Relaxed surfaces of PtCa4O6 (R-3c)

Miller indices refer to the conventional cell with roughly a = 9.3 Å, c = 11.2 Å. A slab's termination, or an adsorbate's site, needn't be the most stable one. Unless it was free, the lattice is the bulk crystal's, which may come from another functional.

A (11-20) slab (24 Ca, 36 O and 6 Pt atoms), relaxed in r2SCAN:
66
Lattice="6.5495 0 0 -0.1555 9.206 0 0 0 27.7245" pbc="T T F"
O 0.387 5.73 7.595
O 2.654 8.079 7.595
Ca 0.936 0.645 7.759
Ca 2.261 3.958 7.759
Ca 4.796 6.904 8.125
O 2.854 1.774 8.246
O 0.343 2.829 8.246
O 4.386 4.611 8.595
O 5.205 9.198 8.595
Ca 4.873 2.301 9.063
Pt 6.383 4.606 9.171
Ca 1.521 6.904 9.151
Pt 3.208 9.203 9.171
O 1.752 4.671 9.855
O 1.289 9.138 9.855
O 6.038 6.312 10.204
O 3.553 7.497 10.204
Ca 1.599 2.301 10.54
O 3.842 1.109 10.823
O 5.905 3.494 10.823
Ca 3.927 5.191 10.918
Ca 5.664 8.618 10.918
Ca 0.638 5.232 12.149
Ca 2.404 8.577 12.149
O 0.462 1.132 12.241
O 2.735 3.471 12.241
Ca 4.873 2.301 12.543
O 2.82 6.286 12.778
O 0.222 7.523 12.778
O 5.145 4.682 13.288
O 4.446 9.127 13.288
Ca 4.796 6.904 13.833
Pt 0 0 13.862
Ca 1.599 2.301 13.891
Pt 3.197 4.603 13.862
O 1.948 0.079 14.437
O 1.249 4.524 14.437
O 6.172 1.683 14.946
O 3.574 2.92 14.946
Ca 1.521 6.904 15.182
O 3.659 5.735 15.484
O 5.932 8.074 15.484
Ca 3.99 0.629 15.576
Ca 5.756 3.974 15.576
Ca 0.73 0.588 16.807
Ca 2.467 4.015 16.807
O 0.489 5.712 16.901
O 2.552 8.097 16.901
Ca 4.796 6.904 17.185
O 2.841 1.709 17.521
O 0.356 2.894 17.521
O 5.105 0.068 17.87
O 4.642 4.535 17.87
Pt 3.186 0.003 18.553
Ca 4.873 2.301 18.573
Pt 0.011 4.6 18.553
Ca 1.521 6.904 18.661
O 1.189 0.008 19.13
O 2.008 4.595 19.13
O 6.051 6.377 19.479
O 3.54 7.432 19.479
Ca 1.599 2.301 19.6
Ca 4.133 5.248 19.966
Ca 5.458 8.561 19.966
O 3.74 1.127 20.13
O 6.007 3.476 20.13

A (01-12) slab (24 Ca, 36 O and 6 Pt atoms), relaxed in r2SCAN with the first 26 atoms held:
66
Lattice="6.5495 0 0 0 9.3172 0 0 0 28.8289" pbc="T T F"
Ca 4.796 0 12.113
Ca 1.521 4.659 12.113
Ca 4.796 5.93 12.113
Ca 1.521 8.046 12.113
O 0.227 1.051 12.717
O 3.502 3.607 12.717
O 2.67 6.295 13.295
O 5.945 7.681 13.295
Ca 2.386 1.694 13.786
Ca 5.661 2.965 13.786
O 4.449 0.585 14.334
O 1.174 4.074 14.334
Pt 6.394 0 14.414
Pt 3.119 4.659 14.414
O 5.064 5.244 14.495
O 1.79 8.732 14.495
Ca 0.578 6.352 15.043
Ca 3.852 7.624 15.043
O 0.294 1.636 15.534
O 3.569 3.022 15.534
O 2.737 5.71 16.112
O 6.011 8.266 16.112
Ca 1.443 0 16.716
Ca 4.718 1.271 16.716
Ca 1.443 3.387 16.716
Ca 4.718 4.659 16.716
Ca 5.002 1.164 7.884
Ca 1.728 3.494 7.884
O 0.767 5.666 8.16
O 4.042 8.31 8.16
O 2.997 1.743 8.575
O 6.272 2.916 8.575
Ca 2.696 6.562 9.163
Ca 5.97 7.414 9.163
O 4.632 5.282 9.649
O 1.357 8.694 9.649
Pt 3.276 0.03 9.749
Pt 0.001 4.628 9.749
O 5.209 0.656 9.998
O 1.934 4.002 9.998
Ca 0.724 1.629 10.467
Ca 3.999 3.03 10.467
O 0.352 6.244 10.942
O 3.627 7.732 10.942
O 2.785 1.046 11.472
O 6.059 3.613 11.472
O 0.175 5.657 17.436
O 3.449 8.319 17.436
O 2.569 1.681 17.896
O 5.843 2.978 17.896
Ca 2.301 6.406 18.645
Ca 5.576 7.57 18.645
O 4.349 5.181 18.871
O 1.074 8.795 18.871
Pt 2.996 0.067 19.093
Pt 6.271 4.591 19.093
O 4.96 0.638 19.353
O 1.685 4.02 19.353
Ca 0.559 1.703 19.523
Ca 3.834 2.956 19.523
O 0.265 6.2 20.197
O 3.54 7.775 20.197
O 2.617 1.274 20.78
O 5.891 3.385 20.78
Ca 4.312 0.041 21.388
Ca 1.037 4.617 21.388

A (10-11) slab (16 Ca, 24 O and 4 Pt atoms), relaxed in r2SCAN with the first 16 atoms held:
44
Lattice="6.5495 0 0 -0.0778 6.5491 0 0 0 27.5328" pbc="T T F"
O 6.011 0.288 11.403
Ca 0.5 4.724 11.987
O 3.424 1.137 12.262
O 4.987 3.55 12.377
Pt 3.041 3.078 12.731
O 1.096 2.605 13.085
O 2.659 5.019 13.199
Ca 5.583 1.432 13.474
O 0.072 5.868 14.059
Ca 2.308 0.527 14.368
Ca 4.64 4.695 14.368
O 3.491 2.7 14.677
Ca 1.365 3.791 15.261
O 4.371 0.124 15.537
O 0.216 1.715 15.651
Pt 6.238 6.313 16.005
O 0.496 5.648 7.605
Ca 4.926 4.592 7.743
Ca 2.427 0.783 8.092
O 3.457 2.924 8.089
Ca 1.539 3.881 8.874
O 4.387 6.536 8.888
O 0.495 1.735 9.06
Pt 6.385 6.335 9.412
O 5.89 4.398 9.8
O 1.746 6.037 10.011
Ca 4.748 2.335 10.084
O 2.613 3.429 10.809
Ca 3.824 5.598 11.1
Ca 1.428 1.44 11.16
O 5.809 4.347 16.321
O 1.64 5.917 16.413
Ca 4.635 2.292 16.663
O 2.571 3.309 17.24
Ca 1.455 1.266 17.693
Ca 3.705 5.648 17.776
O 5.972 0.205 17.999
Ca 0.258 4.618 18.478
O 3.51 1.299 18.644
O 4.732 3.745 18.96
Pt 2.8 3.217 19.165
O 0.871 2.611 19.407
O 2.251 5.048 19.515
Ca 5.433 1.708 19.692

A (12-32) slab (32 Ca, 48 O and 8 Pt atoms), relaxed in r2SCAN:
88
Lattice="9.2073 0 0 -0.1106 11.3884 0 0 0 25.7353" pbc="T T F"
Ca 6.796 3.116 7.314
O 8.867 2.331 7.693
O 7.762 5.106 7.737
O 4.983 2.101 7.946
O 1.494 4.619 8.014
Ca 0.232 6.597 8.051
Ca 1.911 1.966 8.172
O 0.786 11.263 8.471
Ca 5.341 0.047 8.552
O 7.286 10.52 8.577
Pt 8.944 9.547 8.826
Pt 9.003 3.934 8.881
O 1.503 8.339 9.041
O 7.892 7.87 9.319
Ca 3.716 7.629 9.484
O 4.455 5.262 9.636
Ca 8.425 1.072 9.69
Ca 6.792 5.795 9.706
O 7.302 3.251 9.753
O 4.33 9.776 9.978
Ca 2.115 10.413 10.001
O 3.352 1.07 10.122
O 0.986 2.809 10.112
Ca 2.212 4.767 10.128
Ca 5.099 2.828 10.183
O -0.043 5.487 10.221
O 6.182 0.646 10.573
O -0.068 9.805 10.74
Ca 6.651 9.323 10.769
O 5.476 7.383 11.126
O 2.71 6.771 11.31
Ca 0.447 7.49 11.255
Pt 4.355 11.32 11.404
Pt 4.435 5.72 11.621
Ca 8.42 3.871 11.933
O 6.161 4.706 11.914
Ca 2.166 1.969 12.041
O 9.03 1.175 12.147
O 3.353 4.063 12.079
O 2.663 10.618 12.266
Ca 6.785 0.816 12.731
O 4.512 1.454 12.714
Ca 3.73 8.489 12.737
O 5.449 10.22 12.736
O 8.967 6.031 13.021
Ca 6.694 6.67 13.004
O 7.919 8.653 13
Ca 0.431 10.384 12.998
O 1.498 8.256 13.469
O 4.449 6.311 13.588
O 0.919 3.422 13.657
Ca 2.106 5.517 13.694
O 7.318 2.779 13.821
Ca 5.06 3.615 13.802
Pt 9.044 1.766 14.114
Pt 9.014 7.554 14.331
O 1.561 0.714 14.425
Ca 3.714 11.384 14.481
O 8.003 0.103 14.609
O 4.23 9.069 14.995
Ca 6.718 9.551 14.966
O 7.297 6.839 15.162
O 4.315 1.999 15.515
Ca 2.06 2.719 15.607
O 3.285 4.677 15.623
Ca 8.38 4.657 15.552
O 0.92 6.415 15.613
Ca 2.047 8.461 15.735
O 9.038 9.097 15.757
Ca 6.687 1.69 16.029
O 6.177 4.235 15.982
Ca 5.054 6.414 16.045
O 9.024 2.223 16.099
Ca 0.445 11.244 16.252
O 5.477 11.003 16.416
O 2.658 10.535 16.694
Pt 4.476 3.551 16.855
Pt 4.425 9.326 16.909
Ca 8.138 7.439 17.183
O 6.083 8.354 17.158
O 3.375 7.611 17.264
Ca 2.36 5.52 17.564
Ca 4.04 0.889 17.684
O 2.778 2.866 17.722
O 8.496 5.385 17.789
O 5.717 2.379 17.998
O 4.612 5.154 18.042
Ca 6.683 4.369 18.421

A (01-12) slab (24 Ca, 36 O and 6 Pt atoms), relaxed in r2SCAN:
66
Lattice="6.5495 0 0 0 9.3172 0 0 0 28.8289" pbc="T T F"
Ca 5.039 0.347 7.441
Ca 4.657 5.813 7.808
O 0.28 1.288 8.13
O 3.859 3.539 8.131
O 5.712 7.787 8.395
O 2.757 6.264 8.728
Ca 2.326 1.825 9.298
Ca 5.739 2.967 9.423
O 4.451 0.654 9.537
Pt 6.399 0.002 9.707
O 1.281 3.966 9.782
Pt 3.191 4.602 9.784
O 5.155 5.265 9.881
O 1.774 8.763 9.942
Ca 0.75 6.382 10.131
Ca 3.818 7.71 10.333
O 0.285 1.535 10.95
O 3.654 3.005 10.986
O 5.981 8.199 11.344
O 2.728 5.686 11.459
Ca 4.698 1.277 12.141
Ca 4.775 4.752 12.089
Ca 1.393 9.244 12.127
Ca 1.512 3.44 12.155
O 3.443 8.283 12.707
O 0.186 5.78 12.766
O 5.92 3.054 13.223
O 2.544 1.622 13.304
Ca 2.307 6.351 13.759
Ca 5.562 7.598 13.806
O 4.367 5.238 14.31
Pt 3.041 0 14.414
Pt 6.316 4.659 14.414
O 1.099 8.694 14.363
O 4.984 0.624 14.466
O 1.716 4.08 14.519
Ca 0.521 1.719 15.023
Ca 3.776 2.967 15.07
O 3.539 7.695 15.525
O 0.163 6.263 15.606
O 2.64 1.034 16.122
O 5.897 3.537 16.063
Ca 4.69 0.073 16.702
Ca 1.308 4.565 16.74
Ca 4.571 5.878 16.674
Ca 1.385 8.041 16.688
O 3.355 3.632 17.37
O 0.102 1.119 17.485
O 2.429 6.312 17.843
O 5.798 7.782 17.879
Ca 2.265 1.607 18.496
Ca 5.333 2.936 18.698
O 4.309 0.555 18.887
O 0.928 4.052 18.948
Pt 2.892 4.715 19.045
O 4.802 5.351 19.047
Pt 6.233 9.315 19.122
O 1.632 8.664 19.292
Ca 0.344 6.35 19.406
Ca 3.757 7.493 19.531
O 3.326 3.053 20.101
O 0.371 1.531 20.434
O 2.224 5.778 20.698
O 5.803 8.029 20.698
Ca 1.426 3.505 21.021
Ca 1.044 8.97 21.388

A (22-43) slab (48 Ca, 72 O and 12 Pt atoms), relaxed in r2SCAN with the first 57 atoms held:
132
Lattice="9.2073 0 0 4.493 15.434 0 0 0 27.5357" pbc="T T F"
Ca 6.657 7.403 11.548
Ca 4.943 13.014 11.548
O 9.089 0.245 11.627
O 4.28 6.65 11.559
Ca 3.711 9.316 11.639
Pt 8.931 11.165 11.593
Ca 11.205 14.927 11.639
O 10.098 4.274 11.723
O 10.634 10.063 11.719
O 6.086 2.141 11.815
O 7.819 9.484 11.864
Ca 4.998 4.339 11.997
Ca 2.053 6.252 12.087
O 9.033 6.913 12.119
Pt 4.382 1.339 12.582
O 4.224 11.199 13.044
Ca 11.205 11.859 13.076
Ca 8.26 13.772 13.166
O 2.679 0.537 13.348
O 5.439 8.627 13.3
O 2.624 8.049 13.444
O 12.368 13.837 13.44
O 8.883 2.432 13.536
Ca 2.053 3.184 13.525
Ca 9.546 8.795 13.525
Ca 8.315 5.097 13.615
Pt 4.327 6.946 13.57
Ca 6.601 10.708 13.615
O 8.978 11.461 13.604
O 5.494 0.055 13.7
O 6.03 5.844 13.696
O 3.216 5.266 13.84
O 5.975 13.356 13.792
Ca 0.394 0.12 13.974
Ca 6.657 2.033 14.064
O 4.43 2.694 14.096
Pt 4.272 12.554 14.558
O 8.828 6.98 15.021
Ca 6.601 7.641 15.052
Ca 3.656 9.554 15.143
O 10.042 4.408 15.276
O 11.776 11.752 15.325
O 7.227 3.83 15.421
O 7.764 9.619 15.417
Pt 8.931 2.728 15.547
Ca 4.943 4.577 15.501
O 8.773 13.647 15.513
Ca 11.15 14.4 15.501
Ca 3.711 0.879 15.592
Ca 1.998 6.49 15.592
O 4.375 7.242 15.58
O 1.427 1.626 15.672
O 5.383 11.271 15.677
O 7.819 1.047 15.817
O 10.579 9.138 15.768
Ca 9.491 11.336 15.95
Ca 6.546 13.249 16.041
O 12.3 11.377 7.759
O 5.816 11.063 8.008
Ca 4.651 12.871 8.226
Pt 4.211 10.02 8.67
Ca 6.817 5.1 8.936
O 8.836 4.203 9.16
O 4.729 4.307 9.372
Ca 3.73 6.901 9.399
O 2.621 8.965 9.372
O 7.256 1.071 9.555
O 0.86 1.749 9.574
O 7.903 6.988 9.576
O 8.938 10.994 9.572
Pt 8.937 0.071 9.685
Ca 1.862 3.783 9.65
Ca 11.191 11.562 9.673
O 5.971 14.289 9.727
Ca 5.198 2.032 9.774
O 5.282 8.573 9.753
Ca 6.754 10.296 9.848
O 10.812 6.244 9.866
Ca 8.171 13.434 9.891
O 12.424 13.743 9.936
Ca 9.704 8.478 10.007
O 4.374 11.086 10.278
Pt 8.989 5.605 10.58
O 4.324 0.031 10.958
Ca 2.117 0.685 11.036
Ca 8.371 2.695 11.016
O 7.229 4.877 11.276
O 3.33 2.645 11.433
O 9.971 12.903 11.382
O 7.199 12.228 11.472
O 4.341 13.927 16.044
Pt 8.885 8.317 16.531
O 4.195 2.647 16.948
Ca 1.937 3.391 17.157
Ca 0.305 0.38 17.342
Ca 8.275 5.32 17.329
O 7.175 7.501 17.261
O 5.529 0.169 17.407
Ca 6.58 2.416 17.373
O 3.223 5.304 17.474
O 4.179 9.493 17.502
O 8.903 2.905 17.573
O 10.007 6.999 17.618
Ca 6.557 10.171 17.552
Ca 3.592 12.124 17.633
Pt 8.834 13.96 17.59
O 7.065 15.021 17.591
O 10.559 12.926 17.664
O 6.066 4.795 17.77
O 7.743 12.267 17.787
Ca 4.952 7.005 18.143
Ca 11.157 8.943 18.051
O 8.943 9.675 18.122
Pt 4.371 3.97 18.521
O 13.355 14.328 18.924
Ca 3.885 1.199 18.978
O 5.295 11.436 19.106
Ca 9.584 11.582 19.208
Ca 11.2 14.618 19.158
O 2.675 3.152 19.267
O 11.677 10.802 19.28
Ca 6.209 13.398 19.305
Ca 8.011 7.817 19.36
Pt 4.252 9.722 19.419
O 5.622 2.586 19.466
Ca 2.287 5.85 19.53
O 5.99 8.758 19.49
O 3.229 7.947 19.556
O 8.906 14.112 19.616
O 8.381 5.715 19.691
O 4.515 5.377 19.934
Ca 6.604 4.563 20.14

A (11-23) slab (32 Ca, 48 O and 8 Pt atoms), relaxed in r2SCAN with the first 34 atoms held:
88
Lattice="6.5495 0 0 0.0778 14.7144 0 0 0 26.8202" pbc="T T F"
O 3.58 6.942 11.281
Ca 4.873 9.337 11.433
Ca 0.733 14.687 11.433
O 1.867 2.404 11.658
Ca 2.464 4.79 11.698
Ca 3.93 1.18 11.831
Pt 6.472 2.985 11.764
O 4.527 3.566 11.871
Ca 5.739 5.998 12.095
Ca 1.599 11.347 12.095
O 2.892 13.742 12.248
Ca 4.873 12.554 12.493
O 2.748 9.314 12.67
O 6.089 1.455 13.047
O 1.252 6.879 12.962
O 6.022 10.63 13.104
Pt 3.197 7.41 13.222
O 0.372 4.189 13.339
O 0.305 13.364 13.396
O 5.142 7.94 13.481
O 3.646 5.505 13.773
Ca 1.521 2.265 13.95
O 3.502 1.077 14.195
Ca 4.796 3.472 14.348
Ca 0.655 8.822 14.348
O 1.867 11.254 14.572
Ca 2.464 13.64 14.612
Ca 3.93 10.029 14.746
Pt 6.472 11.835 14.679
O 4.527 12.415 14.786
Ca 5.661 0.133 15.01
Ca 1.521 5.482 15.01
O 2.814 7.877 15.163
Ca 4.796 6.69 15.408
O 0.365 0.61 7.788
O 0.656 10.606 7.776
Ca 1.768 13.751 7.948
O 3.618 2.294 8.217
O 3.791 12.697 8.385
Ca 4.877 0.534 8.599
Ca 1.106 5.899 8.836
O 2.048 8.229 8.791
Pt 0.154 9.009 8.795
Ca 2.76 10.591 8.764
O 4.776 9.542 8.896
Ca 1.56 2.062 9.02
Ca 4.065 7.26 9.088
O 3.082 5.259 9.239
Ca 5.789 11.776 9.265
Ca 4.65 3.665 9.458
O 2.659 0.27 9.794
O 6.22 7.318 9.978
O 1.351 12.612 10.01
O 5.966 1.784 10.261
Pt 3.281 13.175 10.315
O 0.288 4.515 10.412
O 0.367 9.932 10.54
O 5.209 13.758 10.592
O 3.769 11.274 10.886
Ca 1.592 8.118 11.079
O 2.612 3.478 15.582
O 1.183 0.981 15.814
O 6.06 10.156 15.849
O 6.069 4.766 15.856
Pt 3.106 1.541 16.13
O 0.343 13.059 16.233
O 5.04 2.088 16.366
O 0.202 7.221 16.584
O 3.612 14.399 16.601
Ca 1.297 11.174 16.959
Ca 0.599 2.883 17.12
O 4.22 6.131 17.463
Pt 6.139 5.525 17.643
Ca 3.474 4.085 17.688
Ca 2.389 7.37 17.719
Ca 4.947 12.957 17.663
O 1.514 5.099 17.756
Ca 1.588 14.344 17.875
Ca 5.997 8.946 18
O 2.587 1.904 18.085
O 1.6 9.464 18.345
O 2.763 12.165 18.334
O 5.603 3.846 18.612
Pt 3.407 10.323 18.597
O 6.121 14.593 18.635
Ca 4.805 1.542 18.674
O 5.227 10.955 18.661
O 3.992 8.55 18.878

A (22-43) slab (48 Ca, 72 O and 12 Pt atoms), relaxed in r2SCAN with the first 47 atoms held:
132
Lattice="9.2073 0 0 4.493 15.434 0 0 0 26.4174" pbc="T T F"
Ca 11.371 11.91 10.969
O 9.144 12.571 11.001
Pt 4.493 6.997 11.463
O 9.049 1.423 11.926
Ca 6.822 2.084 11.957
Ca 3.877 3.997 12.048
O 2.79 6.195 12.23
O 5.549 14.285 12.181
O 7.985 4.062 12.322
O 11.942 13.707 12.326
O 8.994 8.09 12.418
Ca 11.371 8.843 12.406
Ca 9.657 14.454 12.406
Ca 2.219 0.933 12.497
O 4.596 1.685 12.486
Ca 8.426 10.756 12.497
Pt 4.438 12.605 12.452
O 5.604 5.714 12.582
O 6.141 11.502 12.577
O 1.593 3.58 12.673
O 3.326 10.924 12.722
Ca 9.712 5.779 12.855
Ca 6.767 7.692 12.946
O 4.54 8.352 12.977
Pt 9.097 2.779 13.44
O 8.939 12.639 13.902
Ca 6.712 13.299 13.934
Ca 12.974 15.212 14.025
O 7.393 1.977 14.207
O 10.153 10.067 14.158
O 7.338 9.489 14.303
O 7.875 15.277 14.298
O 4.39 3.872 14.394
Ca 6.767 4.624 14.383
Pt 9.041 8.386 14.428
Ca 5.053 10.235 14.383
Ca 3.822 6.537 14.473
Ca 11.316 12.148 14.473
O 4.485 12.901 14.462
O 1.001 1.495 14.558
O 10.745 7.284 14.554
O 10.689 14.796 14.65
O 7.93 6.706 14.699
Ca 5.109 1.56 14.832
Ca 2.164 3.473 14.922
O 9.144 4.134 14.954
Pt 8.986 13.994 15.417
O 11.273 14.981 7.018
Ca 7.024 10.741 7.748
Pt 12.908 15.093 7.836
O 9.011 9.869 8.02
O 4.897 10.047 8.223
Ca 3.987 12.193 8.299
O 4.431 1.296 8.394
O 8.04 12.667 8.396
O 7.336 6.639 8.513
O 10.156 7.334 8.453
Ca 6.891 1.996 8.618
Pt 9.067 5.609 8.586
Ca 11.148 9.338 8.552
O 5.34 14.159 8.608
O 1.622 4.524 8.739
Ca 5.341 7.653 8.69
O 10.979 11.971 8.741
Ca 9.783 14.201 8.69
Ca 2.192 0.554 8.758
Ca 3.707 3.703 8.789
O 7.998 3.912 8.894
O 9.18 1.115 8.993
Pt 9.135 11.291 9.431
O 4.434 5.7 9.827
Ca 8.467 8.28 9.911
Ca 2.21 6.345 9.96
O 7.374 10.565 10.096
O 5.546 3.112 10.246
O 2.753 2.38 10.345
O 3.45 8.321 10.288
O 6.283 0.343 10.427
Pt 4.501 1.381 10.425
Ca 9.742 3.2 10.367
Ca 6.777 5.153 10.439
Ca 6.831 13.06 10.4
O 9.149 5.888 10.496
O 4.404 12.261 10.453
O 10.18 9.943 10.58
O 7.878 15.144 10.599
O 6.192 7.885 10.746
Ca 13.118 14.988 10.685
Ca 5.174 10.05 10.83
O 4.256 8.361 15.887
Ca 11.303 9.092 15.884
O 7.282 13.135 16.129
O 5.578 5.813 16.202
Ca 8.325 10.927 16.154
O 3.316 11.068 16.218
O 2.768 5.218 16.268
Pt 4.475 4.152 16.428
Ca 9.542 5.982 16.45
O 9.112 8.73 16.422
O 13.532 15.074 16.402
Ca 2.205 0.45 16.467
Ca 8.426 2.388 16.543
O 6.182 3.091 16.512
Ca 6.697 7.901 16.493
O 10.062 12.681 16.55
O 3.402 2.44 16.625
O 6.106 10.415 16.713
Ca 11.251 14.654 16.93
Ca 5.014 12.707 16.954
O 9.034 15.3 17.038
Pt 4.332 9.738 17.407
O 8.929 4.174 17.72
Ca 3.742 6.754 17.924
O 0.932 1.583 18.08
Ca 5.197 1.901 18.105
Ca 6.91 4.995 18.118
O 7.909 6.917 18.082
O 11.701 9.209 18.122
O 7.342 0.988 18.201
Ca 8.117 13.388 18.219
Ca 1.838 4.013 18.325
Ca 11.421 11.581 18.278
Pt 13.59 15.371 18.318
O 4.538 4.318 18.449
O 12.518 13.646 18.432
O 6.092 14.353 18.381
O 10.883 6.291 18.509
O 5.349 8.404 18.465
Ca 9.701 8.111 18.632
O 8.505 11.202 18.606
O 4.491 11.152 18.778
Ca 6.547 10.247 19.042
